Relaxed structures: amorphous Si55La40B5 oxide

A learned potential made each cell by melting and quenching, and DFT then relaxed it at 0 K.

A cell of the glass, with its volume free (B2La14O64Si20), relaxed in r2SCAN+rVV10:
100
Lattice="11.2105 0 0 0 11.2105 0 0 0 11.2105" pbc="T T T"
O 2.699 9.427 0.38
La 7.406 3.121 0.573
La 5.27 10.766 0.724
O 7.03 0.912 0.802
O 8.963 9.598 0.774
O 1.072 2.197 1.042
O 8.016 5.622 1.012
Si 10.91 1.412 1.208
O 0.819 6.779 1.215
O 9.531 2.255 1.456
La 3.139 2.923 1.52
O 3.7 7.392 1.578
Si 2.905 8.771 1.864
La 8.082 7.733 2.161
La 8.495 0.139 2.421
O 11.009 0.3 2.421
O 4.759 1.279 2.529
O 6.645 9.706 2.456
O 5.987 6.232 2.553
O 3.756 9.889 2.622
Si 4.408 6.46 2.714
Si 0.402 7.353 2.67
O 1.596 8.501 2.849
O 10.23 8.058 2.914
O 6.623 3.155 2.993
O 3.612 5.066 3.016
Si 5.651 2.015 3.635
O 0.546 6.081 3.738
O 9.086 5.193 3.828
O 4.214 7.33 4.106
La 5.31 9.456 4.332
O 6.794 0.943 4.37
La 6.796 5.049 4.383
Si 10.551 5.146 4.444
O 7.339 7.73 4.427
La 0.697 10.558 4.372
O 9.454 10.475 4.477
O 0.073 3.682 4.583
O 4.726 2.574 4.833
O 1.507 1.494 5.214
La 2.817 5.782 5.222
Si 0.811 2.861 5.805
O 0.966 8.536 5.807
O 2.945 9.937 5.807
Si 6.777 0.875 6.036
O 10.483 5.714 5.992
Si 7.579 7.902 6.012
B 2.296 8.722 6.07
Si 9.284 10.309 6.051
O 5.425 0.062 6.336
O 4.984 5.247 6.253
O 2.08 3.796 6.366
O 7.871 6.355 6.498
O 6.285 8.678 6.529
O 8.925 8.749 6.456
O 8.126 0.14 6.597
La 3.525 1.546 6.566
O 6.795 2.387 6.644
O 3.018 7.682 6.639
O 10.674 10.664 6.776
O 11.154 2.573 7.112
O 8.731 4.048 7.105
Si 9.238 5.596 7.062
Si 5.267 5.321 7.818
Si 7.528 3.23 7.866
La 4.425 9.228 7.939
La 11.089 8.287 8.104
O 6.5 4.394 8.339
O 9.8 6.317 8.344
O 5.48 6.858 8.358
La 10.037 1.078 8.584
O 3.988 0.158 8.715
O 2.575 2.24 8.785
O 4.046 4.752 8.78
La 1.429 4.217 8.899
O 7.984 2.224 9.005
O 2.095 9.029 8.95
O 9.654 9.954 9.297
O 0.983 6.615 9.648
Si 2.996 0.98 9.71
O 10.714 2.978 9.733
Si 5.867 7.246 9.928
O 1.626 0.105 10.002
O 7.454 6.936 10.035
O 5.493 8.786 10.141
O 8.936 4.535 10.169
Si 1.703 9.719 10.341
B 10.223 4.032 10.373
Si 4.271 4.761 10.465
Si 8.563 6.035 10.782
O 4.989 6.191 10.777
O 2.753 4.523 10.944
O 0.251 9.217 10.894
Si 10.019 10.043 10.875
Si 0.178 6.394 11.006
O 9.86 7.011 10.966
O 10.399 0.44 11.1
O 3.696 1.225 11.131
O 11.135 4.77 11.09
O 5.16 3.643 11.192

A cell of the glass, with its volume free (BLa15O64Si20), relaxed in r2SCAN+rVV10:
100
Lattice="11.2355 0 0 0 11.2355 0 0 0 11.2355" pbc="T T T"
O 8.48 1.953 0.01
O 6.5 3.339 0.035
La 10.569 4.718 0.176
La 4.326 2.461 0.428
La 2.161 7.133 0.591
O 3.519 0.174 0.718
B 7.288 2.21 0.705
O 7.708 9.483 0.776
O 6.394 1.088 1.009
La 7.518 7.12 1.104
O 5.266 8.031 1.103
O 1.646 9.304 1.082
O 0.037 6.583 1.335
O 2.572 3.323 1.362
O 0.695 0.338 1.608
La 10.04 1.51 1.747
O 8.925 5.127 1.898
O 6.362 5.266 1.985
O 7.606 2.774 2.121
Si 3.738 0.011 2.328
Si 1.17 10.214 2.335
O 0.3 4.093 2.367
Si 7.588 4.384 2.482
O 4.956 10.125 2.456
Si 1.905 4.034 2.627
O 2.663 5.563 2.56
Si 4.955 8.449 2.642
O 4.324 1.413 2.858
O 9.022 8.07 2.858
O 3.413 7.948 3.005
O 0.02 9.498 3.193
O 2.486 10.69 3.207
O 8.92 10.814 3.196
La 10.48 6.27 3.411
La 6.807 0.711 3.47
Si 9.635 9.407 3.547
O 6.028 7.999 3.72
Si 2.869 6.626 3.83
O 9.806 2.37 3.9
O 2.232 3.531 4.143
O 7.809 4.491 4.09
O 1.357 6.69 4.428
O 6.116 2.605 4.942
O 5.265 11.13 4.958
O 3.804 6.229 5.063
La 3.697 1.878 5.179
O 9.755 8.978 5.152
Si 9.997 3.112 5.276
Si 7.17 3.714 5.374
O 10.381 4.714 5.457
La 5.951 7.101 5.957
O 8.526 3 6.119
La 1.588 4.921 6.084
O 1.979 0.773 6.246
O 11.21 2.502 6.207
O 10.58 11.229 6.187
O 6.819 4.928 6.36
Si 10.63 9.604 6.402
Si 5.629 10.793 6.499
O 0.891 9.118 6.635
Si 0.491 1.018 6.682
O 7.085 0.067 6.914
O 5.158 9.278 6.873
O 3.298 3.505 6.999
O 4.532 0.629 7.242
La 8.787 4.987 7.748
O 1.598 6.557 7.729
O 7.945 7.273 7.662
La 2.916 8.585 7.703
O 4.602 6.494 7.758
O 9.708 9.354 7.75
O 0.341 1.071 8.364
Si 2.889 3.416 8.539
O 10.33 6.877 8.48
Si 9.117 8.033 8.455
O 1.258 3.568 8.597
La 7.877 1.355 8.677
Si 4.11 0.653 8.801
O 9.914 3.158 8.799
O 7.094 3.632 8.773
Si 0.675 6.974 8.994
O 3.153 1.941 9.223
Si 0.1 2.511 9.163
O 3.347 10.525 9.226
Si 4.437 6 9.274
O 3.658 4.506 9.468
O 1.108 8.45 9.537
O 5.435 0.94 9.67
O 7.638 10.595 9.761
O 3.63 7.195 9.983
O 8.859 8.324 10.046
O 5.83 5.653 10.091
Si 6.954 4.452 10.159
O 0.863 5.88 10.156
O 8.34 5.267 10.409
La 1.099 10.822 10.522
O 0.25 2.215 10.735
Si 8.675 9.835 10.749
O 10.057 10.589 11.011
La 5.637 10.243 11.107

A cell of the glass, with its volume free (B2La14O64Si20), relaxed in r2SCAN+rVV10:
100
Lattice="11.2524 0 0 0 11.2524 0 0 0 11.2524" pbc="T T T"
La 2.15 10.214 0.052
O 4.653 7.529 0.213
Si 5.285 9.056 0.497
O 10.563 2.266 0.672
O 6.883 8.917 0.694
O 4.201 5.008 0.771
La 5.693 3.013 0.977
Si 0.101 3.637 1.035
O 7.381 4.635 1.021
O 9.261 7.14 1.175
Si 4.378 6.46 1.407
O 1.839 0.575 1.828
O 10.322 4.566 1.904
O 1.431 9.084 1.885
O 4.589 9.411 1.963
O 2.952 6.854 2.074
O 1.191 3.189 2.217
Si 10.116 6.187 2.177
O 0.438 6.617 2.167
O 3.816 2.328 2.443
O 5.543 6.58 2.528
Si 2.253 1.947 2.551
Si 1.61 7.639 2.564
La 8.029 8.342 2.792
O 8.408 0.977 3.316
O 9.742 9.954 3.282
O 6.352 2.719 3.408
Si 4.827 9.596 3.564
O 9.466 6.424 3.667
O 6.378 9.792 3.936
La 1.247 10.503 3.946
Si 7.719 2.237 4.076
Si 5.179 6.758 4.1
O 1.593 8.024 4.137
O 3.807 10.729 4.075
Si 9.4 11.245 4.141
O 1.987 1.74 4.169
O 4.42 8.177 4.362
O 8.821 3.335 4.472
La 0.05 3.305 4.618
O 4.24 5.577 4.643
O 10.666 0.81 4.727
La 4.535 1.581 4.687
O 1.826 5.158 4.818
O 6.641 6.901 4.763
B 3.113 4.854 4.978
O 7.128 1.506 5.481
O 3.447 3.643 5.615
O 8.485 10.751 5.578
La 8.221 5.287 5.685
O 10.424 8.909 5.787
La 0.513 7.018 5.861
B 7.295 0.239 5.999
O 10.473 5.111 6.179
O 1.711 10.479 6.289
La 6.082 8.521 6.628
Si 9.395 9.643 6.756
O 6.37 10.957 6.771
O 1.103 2.888 6.885
Si 2.724 2.958 6.944
O 3.489 1.555 7.069
O 4.12 9.578 7.215
O 6.727 6.045 7.425
O 8.293 8.638 7.357
Si 2.557 9.741 7.448
O 8.478 3.698 7.546
O 1.701 8.349 7.721
O 5.82 3.207 7.795
O 9.912 10.734 7.78
La 0.539 0.644 7.91
O 3.165 3.969 8.167
Si 7.348 3.04 8.451
La 10.637 4.338 8.578
O 0.971 6.133 8.551
La 4.939 0.17 8.814
O 7.533 1.466 8.77
Si 4.668 3.724 8.845
O 2.449 10.659 8.809
Si 6.162 6.381 8.894
O 5.81 7.939 8.892
Si 0.851 7.708 9.025
O 10.601 8.202 9.13
O 10.47 2.147 9.269
O 4.932 5.314 9.259
O 7.133 10.388 9.548
O 7.184 3.741 9.914
O 4.449 2.676 10.019
La 8.409 8.514 9.96
O 7.285 6.29 10.104
Si 7.608 0.549 10.166
O 1.777 7.862 10.345
O 0.437 0.255 10.417
O 9.478 4.966 10.395
La 2.58 5.627 10.385
Si 10.47 1.279 10.643
O 4.539 10.082 10.744
O 9.099 0.405 10.785
Si 7.947 4.923 10.821
O 0.888 4.255 11.023
O 6.522 1.114 11.182
